Relaxed surfaces of TiNb2C3 (C2/m)

Miller indices refer to the conventional cell with roughly a = 5.5 Å, b = 9.4 Å, c = 5.4 Å, beta = 109.3°. A slab's termination, or an adsorbate's site, needn't be the most stable one. Unless it was free, the lattice is the bulk crystal's, which may come from another functional.

A (131) slab (24 C, 16 Nb and 8 Ti atoms), relaxed in r2SCAN:
48
Lattice="7.0108 0 0 2.8009 8.411 0 0 0 21.4744" pbc="T T F"
C 7.001 0.012 7.388
C 2.82 1.409 7.396
C 5.593 2.791 7.39
C 1.411 4.194 7.402
C 4.204 5.595 7.372
C 7.008 7.027 7.403
Ti 4.905 0.704 7.536
Nb 7.712 2.109 7.536
Ti 3.498 3.496 7.531
Nb 6.308 4.905 7.538
Nb 9.106 6.307 7.541
Nb 4.924 7.716 7.54
C 4.9 0.672 9.577
C 0.71 2.129 9.604
C 3.478 3.518 9.571
C 6.339 4.924 9.574
C 9.078 6.29 9.579
C 4.925 7.699 9.602
Nb 6.992 0.014 9.693
Nb 2.831 1.418 9.686
Nb 5.592 2.791 9.671
Ti 1.414 4.192 9.675
Nb 4.197 5.582 9.67
Ti 7.01 7.029 9.678
Nb 4.916 0.727 11.804
Ti 7.699 2.117 11.799
Nb 3.522 3.518 11.804
Nb 6.283 4.891 11.788
Nb 2.121 6.295 11.781
Ti 4.904 7.691 11.796
C 0.035 0.019 11.896
C 2.774 1.385 11.9
C 5.635 2.791 11.903
C 1.393 4.18 11.871
C 4.213 5.637 11.897
C 6.99 7.021 11.872
Nb 0.007 0.002 13.933
Nb 2.805 1.404 13.937
Ti 5.615 2.813 13.943
Nb 1.402 4.2 13.939
Ti 4.209 5.605 13.938
Nb 6.99 7.003 13.934
C 4.909 0.713 14.103
C 7.703 2.115 14.072
C 3.52 3.518 14.085
C 6.293 4.9 14.079
C 2.112 6.297 14.086
C 4.906 7.693 14.071

A (131) slab with H added as an adsorbate (24 C, 1 H, 16 Nb and 8 Ti atoms), relaxed in r2SCAN with the first 24 atoms held:
49
Lattice="7.0108 0 0 2.8009 8.411 0 0 0 21.4744" pbc="T T F"
C 7.001 0.012 6.138
C 2.82 1.409 6.146
C 5.593 2.791 6.14
C 4.204 5.595 6.122
C 1.411 4.194 6.152
C 7.008 7.027 6.153
Ti 4.905 0.704 6.286
Nb 7.712 2.109 6.286
Ti 3.498 3.496 6.281
Nb 6.308 4.905 6.288
Nb 9.106 6.307 6.291
Nb 4.924 7.716 6.29
C 4.9 0.672 8.327
C 3.478 3.518 8.321
C 6.339 4.924 8.324
C 9.078 6.29 8.329
Nb 6.992 0.014 8.443
Nb 2.831 1.418 8.436
C 0.71 2.129 8.354
Nb 5.592 2.791 8.421
Ti 1.414 4.192 8.425
Nb 4.197 5.582 8.42
Ti 7.01 7.029 8.428
C 4.925 7.699 8.352
Nb 4.914 0.721 10.547
Ti 7.703 2.111 10.535
Nb 6.289 4.893 10.529
Nb 2.124 6.297 10.52
Ti 4.904 7.697 10.528
C 0.034 0.017 10.632
C 2.772 1.384 10.645
C 5.636 2.788 10.646
Nb 3.528 3.521 10.558
C 8.401 4.181 10.607
C 6.992 7.022 10.609
C 4.219 5.637 10.652
Nb 2.784 1.367 12.67
Ti 5.661 2.785 12.67
Nb 8.377 4.211 12.67
Ti 4.228 5.656 12.673
Nb 7.001 7.006 12.674
Nb 9.806 8.403 12.671
C 7.685 2.106 12.804
C 6.307 4.898 12.835
C 2.103 6.302 12.839
C 4.904 7.69 12.829
C 4.911 0.7 12.854
C 3.501 3.507 12.961
H 3.998 3.747 13.941

A (131) slab (24 C, 16 Nb and 8 Ti atoms), relaxed in HSE06+D4 with the first 24 atoms held:
48
Lattice="7.0108 0 0 2.8009 8.411 0 0 0 21.4744" pbc="T T F"
C 7.001 0.012 6.138
C 2.82 1.409 6.146
C 5.593 2.791 6.14
C 4.204 5.595 6.122
C 1.411 4.194 6.152
C 7.008 7.027 6.153
Ti 4.905 0.704 6.286
Nb 7.712 2.109 6.286
Ti 3.498 3.496 6.281
Nb 6.308 4.905 6.288
Nb 9.106 6.307 6.291
Nb 4.924 7.716 6.29
C 4.9 0.672 8.327
C 3.478 3.518 8.321
C 6.339 4.924 8.324
C 9.078 6.29 8.329
Nb 6.992 0.014 8.443
Nb 2.831 1.418 8.436
C 0.71 2.129 8.354
Nb 5.592 2.791 8.421
Ti 1.414 4.192 8.425
Nb 4.197 5.582 8.42
Ti 7.01 7.029 8.428
C 4.925 7.699 8.352
Nb 4.923 0.751 10.526
Ti 7.694 2.12 10.52
Nb 3.526 3.505 10.519
Nb 6.274 4.868 10.506
Nb 2.122 6.293 10.497
Ti 4.912 7.695 10.517
C 0.035 0.017 10.601
C 2.77 1.383 10.608
C 5.644 2.786 10.613
C 1.394 4.18 10.576
C 4.212 5.64 10.606
C 6.992 7.019 10.577
Nb 2.805 1.405 12.626
Ti 5.621 2.814 12.634
Nb 1.41 4.204 12.625
Ti 4.208 5.6 12.626
Nb 6.99 7 12.618
Nb 2.806 8.403 12.618
C 4.909 7.691 12.744
C 4.907 0.708 12.79
C 7.705 2.115 12.75
C 3.52 3.516 12.778
C 6.295 4.903 12.768
C 2.115 6.292 12.775

A (131) slab with H added as an adsorbate (24 C, 1 H, 16 Nb and 8 Ti atoms), relaxed in HSE06+D4 with the first 24 atoms held:
49
Lattice="7.0108 0 0 2.8009 8.411 0 0 0 21.4744" pbc="T T F"
C 7.001 0.012 6.138
C 2.82 1.409 6.146
C 5.593 2.791 6.14
C 4.204 5.595 6.122
C 1.411 4.194 6.152
C 7.008 7.027 6.153
Ti 4.905 0.704 6.286
Nb 7.712 2.109 6.286
Ti 3.498 3.496 6.281
Nb 6.308 4.905 6.288
Nb 9.106 6.307 6.291
Nb 4.924 7.716 6.29
C 4.9 0.672 8.327
C 3.478 3.518 8.321
C 6.339 4.924 8.324
C 9.078 6.29 8.329
Nb 6.992 0.014 8.443
Nb 2.831 1.418 8.436
C 0.71 2.129 8.354
Nb 5.592 2.791 8.421
Ti 1.414 4.192 8.425
Nb 4.197 5.582 8.42
Ti 7.01 7.029 8.428
C 4.925 7.699 8.352
Nb 4.913 0.734 10.514
Ti 7.701 2.116 10.508
Nb 3.533 3.517 10.535
Nb 6.282 4.881 10.497
Nb 2.124 6.291 10.49
Ti 4.912 7.697 10.496
C 0.033 0.016 10.592
C 2.769 1.379 10.605
C 5.639 2.783 10.608
C 8.402 4.179 10.566
C 4.219 5.642 10.612
C 6.993 7.023 10.567
Nb 2.784 1.363 12.608
Ti 5.667 2.782 12.607
Nb 8.373 4.214 12.606
Ti 4.229 5.661 12.607
Nb 7.001 7.006 12.61
Nb 9.801 8.398 12.607
C 7.684 2.106 12.725
C 4.909 0.695 12.793
C 6.305 4.899 12.773
C 2.101 6.299 12.775
C 4.903 7.687 12.752
C 3.498 3.503 12.877
H 4.002 3.773 13.845
